Relaxed structures from a DFT study of interstitial Ta at the Lomer edge dislocation in Si (Fd-3m)

They can include metastable forms and reference structures, such as a clean host or a free molecule. Learned potentials proposed many of the starting structures, and made any amorphous part.

The defect in the dipole's cell (Si560Ta, charge +2, net moment 3 μB), relaxed in r2SCAN:
561
Lattice="19.118 -19.3038 -1.9265 19.1181 19.3038 1.9234 0 0 15.3992" pbc="T T T"
Si 19.206 -17.255 -0.002
Si 21.218 -15.867 -0.002
Si 17.398 -15.848 -0.002
Si 15.926 -11.701 -0.001
Si 19.636 -11.743 -0.002
Si 23.471 -11.734 -0.003
Si 12.226 -11.43 -0.002
Si 25.45 -10.369 -0.003
Si 17.798 -10.313 -0.002
Si 21.556 -10.345 -0.003
Si 14.157 -10.221 -0.003
Si 10.195 -10.144 -0.001
Si 8.271 -6.453 -0.001
Si 12.116 -6.452 -0.002
Si 15.823 -6.303 -0.001
Si 19.529 -6.194 -0.002
Si 23.395 -6.169 -0.003
Si 27.349 -6.039 -0.003
Si 31.275 -6.039 -0.003
Si 10.193 -5.223 -0.001
Si 6.485 -5.008 -0.001
Si 13.902 -5.008 -0.001
Si 17.58 -4.812 -0.002
Si 21.395 -4.807 -0.002
Si 25.288 -4.744 -0.004
Si 33.337 -4.745 -0.003
Si 29.312 -4.578 -0.003
Si 9.002 -1.237 -0.001
Si 11.384 -1.237 -0.001
Si 5.411 -0.761 0
Si 14.975 -0.759 -0.002
Si 1.543 -0.711 0
Si 18.845 -0.711 -0.002
Si 22.716 -0.673 -0.003
Si 35.909 -0.673 -0.004
Si 26.654 -0.565 -0.006
Si 31.972 -0.565 -0.006
Si 18.852 -18.596 1.924
Si 17.584 -14.493 1.923
Si 21.397 -14.497 1.923
Si 19.533 -13.107 1.924
Si 23.396 -13.135 1.922
Si 15.832 -12.997 1.931
Si 17.785 -8.982 1.927
Si 21.552 -8.956 1.923
Si 25.449 -8.936 1.922
Si 29.312 -8.928 1.922
Si 8.252 -7.714 1.931
Si 12.135 -7.713 1.931
Si 15.904 -7.609 1.928
Si 19.63 -7.559 1.923
Si 23.47 -7.57 1.922
Si 27.376 -7.486 1.922
Si 10.193 -3.982 1.926
Si 6.582 -3.711 1.926
Si 13.805 -3.711 1.925
Si 17.387 -3.457 1.923
Si 21.213 -3.438 1.923
Si 25.159 -3.349 1.922
Si 33.466 -3.35 1.922
Si 29.313 -3.12 1.922
Si 8.504 -2.468 1.924
Si 11.882 -2.469 1.925
Si 4.983 -2.091 1.925
Si 15.404 -2.09 1.923
Si 19.198 -2.053 1.923
Si 23.055 -2.024 1.923
Si 35.569 -2.023 1.922
Si 27.057 -1.907 1.922
Si 31.568 -1.908 1.922
Si 7.94 1.899 1.924
Si 12.447 1.899 1.924
Si 3.941 2.022 1.925
Si 16.448 2.022 1.924
Si 20.301 2.049 1.923
Si 24.09 2.086 1.923
Si 34.536 2.087 1.922
Si 27.579 2.425 1.921
Si 31.046 2.423 1.922
Si 10.193 3.114 1.924
Si 6.045 3.345 1.924
Si 14.342 3.345 1.924
Si 18.288 3.437 1.924
Si 22.109 3.455 1.924
Si 25.687 3.709 1.922
Si 32.937 3.709 1.922
Si 29.313 3.869 1.923
Ta 29.311 6.503 1.92
Si 8.258 7.483 1.924
Si 12.13 7.483 1.924
Si 16.034 7.569 1.924
Si 19.871 7.56 1.924
Si 23.58 7.602 1.923
Si 27.281 7.875 1.922
Si 10.194 8.927 1.924
Si 14.055 8.934 1.924
Si 17.95 8.957 1.924
Si 21.708 8.991 1.923
Si 25.349 9.084 1.921
Si 23.682 13.001 1.923
Si 16.112 13.134 1.924
Si 19.976 13.109 1.924
Si 18.11 14.497 1.924
Si 21.925 14.491 1.924
Si 10.194 -8.959 1.968
Si 14.05 -8.985 1.953
Si 19.204 -17.253 3.848
Si 21.217 -15.866 3.848
Si 17.396 -15.845 3.849
Si 19.63 -11.741 3.848
Si 23.47 -11.733 3.847
Si 25.449 -10.369 3.847
Si 17.787 -10.318 3.85
Si 21.553 -10.346 3.848
Si 19.531 -6.193 3.849
Si 23.395 -6.169 3.848
Si 27.35 -6.039 3.847
Si 31.275 -6.039 3.847
Si 17.583 -4.81 3.849
Si 21.396 -4.807 3.848
Si 25.288 -4.744 3.848
Si 33.336 -4.745 3.848
Si 29.312 -4.578 3.848
Si 9.002 -1.237 3.85
Si 11.384 -1.237 3.85
Si 14.975 -0.76 3.849
Si 1.543 -0.712 3.85
Si 18.845 -0.712 3.849
Si 22.716 -0.673 3.848
Si 35.909 -0.673 3.847
Si 7.545 0.551 3.849
Si 12.842 0.551 3.849
Si 3.603 0.671 3.85
Si 16.784 0.671 3.848
Si 20.654 0.708 3.849
Si 24.525 0.758 3.85
Si 34.1 0.759 3.848
Si 28.119 1.216 3.848
Si 30.504 1.215 3.849
Si 10.194 4.574 3.849
Si 6.17 4.742 3.849
Si 14.217 4.741 3.849
Si 18.11 4.807 3.849
Si 21.922 4.81 3.849
Si 25.602 5.015 3.838
Si 33.021 5.016 3.837
Si 8.232 6.037 3.849
Si 12.155 6.037 3.849
Si 16.109 6.168 3.849
Si 19.973 6.196 3.85
Si 17.954 10.346 3.85
Si 14.057 10.368 3.849
Si 16.036 11.733 3.849
Si 19.874 11.744 3.849
Si 12.13 11.818 3.849
Si 22.118 15.846 3.849
Si 18.293 15.866 3.849
Si 20.307 17.251 3.848
Si 15.898 -11.682 3.852
Si 12.11 -11.546 3.86
Si 10.194 -10.271 3.863
Si 14.051 -10.301 3.853
Si 8.268 -6.451 3.86
Si 12.12 -6.45 3.86
Si 15.828 -6.299 3.854
Si 10.193 -5.225 3.851
Si 6.483 -5.007 3.853
Si 13.905 -5.006 3.852
Si 5.411 -0.761 3.85
Si 26.653 -0.566 3.851
Si 31.972 -0.565 3.85
Si 29.312 5.12 3.949
Si 23.674 6.307 3.855
Si 27.372 6.481 3.863
Si 31.251 6.481 3.864
Si 21.72 10.322 3.851
Si 25.455 10.318 3.877
Si 23.601 11.695 3.853
Si 18.851 -18.594 5.773
Si 17.586 -14.489 5.773
Si 21.398 -14.497 5.773
Si 19.535 -13.108 5.773
Si 23.398 -13.135 5.772
Si 15.834 -12.995 5.776
Si 10.194 -8.992 5.785
Si 14.049 -9.006 5.773
Si 17.785 -8.982 5.774
Si 21.552 -8.956 5.773
Si 25.449 -8.935 5.772
Si 29.312 -8.928 5.772
Si 8.257 -7.738 5.776
Si 12.131 -7.737 5.775
Si 15.896 -7.621 5.772
Si 19.63 -7.561 5.773
Si 23.47 -7.57 5.772
Si 27.376 -7.485 5.772
Si 10.193 -3.982 5.777
Si 6.58 -3.71 5.778
Si 13.807 -3.709 5.777
Si 17.387 -3.457 5.775
Si 21.213 -3.438 5.773
Si 25.158 -3.349 5.774
Si 33.467 -3.35 5.774
Si 29.313 -3.119 5.773
Si 8.504 -2.469 5.775
Si 11.883 -2.469 5.775
Si 4.982 -2.09 5.776
Si 15.405 -2.089 5.774
Si 19.198 -2.053 5.774
Si 23.055 -2.024 5.774
Si 35.569 -2.024 5.773
Si 27.057 -1.907 5.777
Si 31.568 -1.908 5.776
Si 7.94 1.9 5.774
Si 12.447 1.899 5.774
Si 3.94 2.023 5.774
Si 16.448 2.023 5.773
Si 20.302 2.051 5.773
Si 24.097 2.096 5.771
Si 34.528 2.097 5.769
Si 27.597 2.449 5.766
Si 31.027 2.45 5.766
Si 10.193 3.114 5.774
Si 6.044 3.346 5.774
Si 14.342 3.345 5.774
Si 18.288 3.438 5.774
Si 22.111 3.458 5.775
Si 25.694 3.723 5.774
Si 32.93 3.723 5.773
Si 8.258 7.484 5.774
Si 12.13 7.483 5.774
Si 16.036 7.569 5.774
Si 19.876 7.562 5.774
Si 23.608 7.622 5.776
Si 27.396 7.757 5.784
Si 10.194 8.927 5.774
Si 14.056 8.934 5.774
Si 17.953 8.956 5.774
Si 21.719 8.986 5.775
Si 25.455 9.001 5.777
Si 23.678 13.004 5.779
Si 16.111 13.134 5.774
Si 19.974 13.11 5.775
Si 18.109 14.497 5.774
Si 21.922 14.493 5.775
Si 29.312 3.929 5.879
Si 19.205 -17.252 7.698
Si 21.218 -15.866 7.698
Si 17.396 -15.845 7.698
Si 15.898 -11.679 7.698
Si 19.631 -11.74 7.697
Si 23.471 -11.733 7.697
Si 12.13 -11.542 7.698
Si 25.45 -10.369 7.697
Si 10.194 -10.285 7.698
Si 14.057 -10.288 7.698
Si 17.788 -10.319 7.698
Si 21.554 -10.346 7.697
Si 8.269 -6.461 7.699
Si 12.118 -6.46 7.698
Si 15.823 -6.309 7.698
Si 19.53 -6.194 7.698
Si 23.395 -6.169 7.698
Si 27.349 -6.038 7.697
Si 31.275 -6.039 7.698
Si 10.193 -5.232 7.698
Si 6.486 -5.014 7.699
Si 13.901 -5.014 7.698
Si 17.578 -4.816 7.698
Si 21.395 -4.807 7.698
Si 25.287 -4.744 7.698
Si 33.337 -4.745 7.698
Si 29.312 -4.578 7.698
Si 9.002 -1.236 7.698
Si 11.384 -1.236 7.699
Si 5.41 -0.759 7.699
Si 14.976 -0.758 7.698
Si 1.542 -0.709 7.699
Si 18.846 -0.709 7.698
Si 22.718 -0.669 7.697
Si 35.907 -0.669 7.695
Si 26.656 -0.553 7.697
Si 31.969 -0.553 7.697
Si 7.544 0.552 7.699
Si 12.842 0.552 7.698
Si 3.602 0.673 7.699
Si 16.785 0.673 7.698
Si 20.655 0.71 7.698
Si 24.526 0.765 7.698
Si 34.099 0.765 7.696
Si 28.12 1.232 7.701
Si 30.506 1.233 7.701
Si 10.194 4.574 7.699
Si 6.171 4.742 7.699
Si 14.216 4.741 7.699
Si 18.108 4.807 7.699
Si 21.921 4.814 7.699
Si 25.601 5.023 7.699
Si 33.023 5.023 7.698
Si 29.313 5.27 7.731
Si 8.232 6.037 7.699
Si 12.155 6.037 7.699
Si 16.107 6.168 7.699
Si 19.971 6.195 7.699
Si 23.672 6.308 7.7
Si 27.379 6.476 7.705
Si 31.246 6.477 7.704
Si 17.954 10.346 7.699
Si 21.721 10.322 7.699
Si 25.457 10.297 7.697
Si 14.057 10.368 7.699
Si 16.036 11.732 7.699
Si 19.875 11.742 7.699
Si 23.61 11.682 7.696
Si 12.13 11.818 7.699
Si 22.118 15.846 7.7
Si 18.293 15.866 7.699
Si 20.307 17.251 7.699
Si 18.852 -18.595 9.623
Si 17.586 -14.489 9.622
Si 21.398 -14.496 9.622
Si 19.535 -13.108 9.622
Si 23.397 -13.135 9.622
Si 15.834 -12.995 9.62
Si 10.194 -8.991 9.612
Si 14.049 -9.006 9.622
Si 17.784 -8.982 9.622
Si 21.551 -8.956 9.622
Si 25.449 -8.936 9.622
Si 29.312 -8.928 9.622
Si 8.257 -7.737 9.621
Si 12.131 -7.737 9.621
Si 15.895 -7.621 9.624
Si 19.629 -7.561 9.622
Si 23.47 -7.571 9.622
Si 27.376 -7.486 9.622
Si 10.193 -3.982 9.62
Si 6.58 -3.71 9.62
Si 13.807 -3.709 9.62
Si 17.388 -3.456 9.62
Si 21.214 -3.436 9.622
Si 25.159 -3.345 9.621
Si 33.465 -3.346 9.622
Si 29.313 -3.116 9.622
Si 8.504 -2.469 9.622
Si 11.883 -2.469 9.622
Si 4.981 -2.09 9.623
Si 15.405 -2.089 9.622
Si 19.198 -2.052 9.622
Si 23.056 -2.02 9.622
Si 35.568 -2.02 9.621
Si 27.058 -1.901 9.622
Si 31.567 -1.902 9.622
Si 7.94 1.9 9.624
Si 12.447 1.899 9.623
Si 3.94 2.023 9.624
Si 16.447 2.024 9.624
Si 20.302 2.052 9.623
Si 24.096 2.096 9.623
Si 34.529 2.097 9.621
Si 27.616 2.475 9.62
Si 31.009 2.474 9.621
Si 10.193 3.114 9.624
Si 6.045 3.346 9.624
Si 14.342 3.345 9.624
Si 18.288 3.438 9.624
Si 22.11 3.458 9.623
Si 25.694 3.718 9.622
Si 32.93 3.718 9.621
Si 29.313 3.978 9.621
Si 8.258 7.483 9.623
Si 12.13 7.483 9.624
Si 16.035 7.569 9.624
Si 19.875 7.563 9.623
Si 23.608 7.625 9.622
Si 27.376 7.762 9.623
Si 10.194 8.926 9.623
Si 14.055 8.934 9.624
Si 17.952 8.956 9.624
Si 21.718 8.985 9.623
Si 25.448 9.015 9.622
Si 23.682 12.995 9.623
Si 16.112 13.134 9.624
Si 19.975 13.109 9.624
Si 18.11 14.497 9.624
Si 21.927 14.487 9.623
Si 19.205 -17.253 11.548
Si 21.218 -15.866 11.547
Si 17.396 -15.846 11.545
Si 15.898 -11.682 11.544
Si 19.63 -11.741 11.547
Si 23.47 -11.734 11.547
Si 12.11 -11.547 11.537
Si 25.449 -10.37 11.547
Si 10.194 -10.272 11.533
Si 14.051 -10.301 11.543
Si 17.787 -10.318 11.546
Si 21.552 -10.346 11.547
Si 8.268 -6.45 11.537
Si 12.119 -6.45 11.536
Si 15.828 -6.299 11.542
Si 19.531 -6.193 11.546
Si 23.395 -6.169 11.546
Si 27.349 -6.038 11.546
Si 31.275 -6.039 11.546
Si 10.193 -5.224 11.545
Si 6.483 -5.007 11.545
Si 13.905 -5.007 11.545
Si 17.583 -4.81 11.546
Si 21.396 -4.806 11.547
Si 25.288 -4.744 11.545
Si 33.337 -4.745 11.545
Si 29.312 -4.578 11.546
Si 9.002 -1.237 11.547
Si 11.384 -1.237 11.548
Si 5.411 -0.76 11.549
Si 14.975 -0.76 11.547
Si 1.543 -0.711 11.549
Si 18.845 -0.711 11.548
Si 22.717 -0.669 11.549
Si 35.907 -0.669 11.547
Si 26.656 -0.554 11.547
Si 31.97 -0.554 11.547
Si 7.545 0.551 11.548
Si 12.842 0.551 11.548
Si 3.603 0.671 11.549
Si 16.784 0.672 11.548
Si 20.654 0.709 11.547
Si 24.526 0.764 11.548
Si 34.1 0.765 11.546
Si 28.119 1.232 11.54
Si 30.505 1.232 11.54
Si 10.194 4.574 11.549
Si 6.171 4.742 11.549
Si 14.216 4.741 11.549
Si 18.108 4.807 11.548
Si 21.921 4.814 11.547
Si 25.601 5.023 11.545
Si 33.023 5.023 11.545
Si 29.312 5.27 11.512
Si 8.232 6.037 11.549
Si 12.155 6.036 11.549
Si 16.107 6.168 11.549
Si 19.971 6.196 11.548
Si 23.672 6.308 11.545
Si 27.379 6.476 11.54
Si 31.245 6.476 11.539
Si 17.954 10.346 11.548
Si 21.721 10.322 11.547
Si 25.457 10.297 11.546
Si 14.057 10.368 11.548
Si 16.036 11.732 11.549
Si 19.875 11.742 11.548
Si 23.61 11.682 11.549
Si 12.13 11.818 11.548
Si 22.117 15.847 11.546
Si 18.291 15.868 11.548
Si 20.307 17.252 11.547
Si 10.193 -8.959 13.429
Si 14.05 -8.984 13.442
Si 29.313 3.927 13.363
Si 18.851 -18.595 13.472
Si 17.584 -14.493 13.472
Si 21.396 -14.497 13.472
Si 19.533 -13.108 13.471
Si 23.396 -13.135 13.472
Si 15.832 -12.997 13.465
Si 17.785 -8.982 13.469
Si 21.552 -8.956 13.471
Si 25.449 -8.936 13.471
Si 29.312 -8.928 13.471
Si 8.252 -7.713 13.466
Si 12.134 -7.714 13.466
Si 15.904 -7.608 13.468
Si 19.63 -7.559 13.471
Si 23.47 -7.57 13.471
Si 27.376 -7.485 13.471
Si 10.193 -3.982 13.471
Si 6.582 -3.711 13.472
Si 13.805 -3.711 13.472
Si 17.387 -3.457 13.472
Si 21.213 -3.438 13.472
Si 25.158 -3.349 13.47
Si 33.467 -3.35 13.47
Si 29.313 -3.119 13.471
Si 8.504 -2.468 13.473
Si 11.882 -2.469 13.473
Si 4.983 -2.091 13.474
Si 15.404 -2.09 13.472
Si 19.198 -2.053 13.473
Si 23.055 -2.024 13.471
Si 35.569 -2.024 13.47
Si 27.056 -1.907 13.468
Si 31.568 -1.908 13.468
Si 7.94 1.899 13.473
Si 12.447 1.899 13.473
Si 3.94 2.023 13.474
Si 16.448 2.023 13.473
Si 20.302 2.051 13.472
Si 24.097 2.096 13.475
Si 34.529 2.097 13.473
Si 27.596 2.45 13.474
Si 31.029 2.448 13.475
Si 10.193 3.114 13.473
Si 6.044 3.345 13.473
Si 14.342 3.345 13.473
Si 18.288 3.438 13.473
Si 22.111 3.457 13.471
Si 25.694 3.723 13.471
Si 32.93 3.723 13.47
Si 8.258 7.483 13.473
Si 12.13 7.483 13.473
Si 16.036 7.569 13.474
Si 19.876 7.562 13.473
Si 23.608 7.622 13.468
Si 27.396 7.757 13.461
Si 10.194 8.926 13.473
Si 14.056 8.934 13.473
Si 17.953 8.956 13.473
Si 21.719 8.986 13.471
Si 25.454 9.002 13.467
Si 23.677 13.004 13.466
Si 16.111 13.134 13.472
Si 19.974 13.11 13.472
Si 18.109 14.498 13.472
Si 21.922 14.493 13.471
Si 29.311 5.117 15.293
Si 7.545 0.551 15.398
Si 12.842 0.551 15.398
Si 3.603 0.671 15.399
Si 16.784 0.671 15.398
Si 20.655 0.708 15.397
Si 24.525 0.758 15.396
Si 34.1 0.76 15.394
Si 28.12 1.216 15.392
Si 30.505 1.215 15.393
Si 10.194 4.574 15.398
Si 6.17 4.742 15.398
Si 14.217 4.741 15.398
Si 18.11 4.806 15.398
Si 21.922 4.809 15.397
Si 25.601 5.015 15.406
Si 33.022 5.015 15.406
Si 8.232 6.037 15.398
Si 12.155 6.036 15.398
Si 16.109 6.168 15.398
Si 19.973 6.195 15.397
Si 23.673 6.307 15.39
Si 27.373 6.479 15.38
Si 31.25 6.478 15.379
Si 17.954 10.346 15.398
Si 21.72 10.322 15.394
Si 25.454 10.32 15.366
Si 14.057 10.368 15.398
Si 16.036 11.733 15.398
Si 19.874 11.744 15.397
Si 23.6 11.696 15.392
Si 12.13 11.818 15.398
Si 22.118 15.846 15.398
Si 18.293 15.866 15.398
Si 20.308 17.251 15.398
